Relaxed crystal structures

Ti5Ge2Sb2 (Cmce), relaxed in r2SCAN:
{"group": "Cmce", "cell": {"a": 13.487, "b": 6.966, "c": 6.902}, "sites": [["Ti", "4a", 0, 0, 0], ["Ti", "16g", 0.1247, 0.1601, 0.3349], ["Ge", "8f", 0, 0.1348, 0.6329], ["Sb", "8d", 0.2069, 0, 0]]}

Ti3ON (C2/m), relaxed in r2SCAN:
{"group": "C2/m", "cell": {"a": 10.007, "b": 2.96, "c": 8.349, "beta": 115.27}, "sites": [["Ti", "4i", -0.0017, 0, 0.2629], ["Ti", "4i", 0.3145, 0, 0.4081], ["Ti", "4i", 0.3444, 0, 0.9195], ["O", "4i", 0.329, 0, 0.165], ["N", "4i", 0.3424, 0, 0.6681]]}

Ti4MoSe4 (I4/m), relaxed in r2SCAN:
{"group": "I4/m", "cell": {"a": 9.635, "c": 3.483}, "sites": [["Ti", "8h", 0.3098, 0.379, 0], ["Mo", "2a", 0, 0, 0], ["Se", "8h", 0.0604, 0.2752, 0]]}

MgTi3N4 (R-3m), relaxed in r2SCAN:
{"group": "R-3m", "cell": {"a": 3, "c": 29.591}, "sites": [["Mg", "3a", 0, 0, 0], ["Ti", "3b", 0, 0, 0.5], ["Ti", "6c", 0, 0, 0.2496], ["N", "6c", 0, 0, 0.1253], ["N", "6c", 0, 0, 0.3787]]}
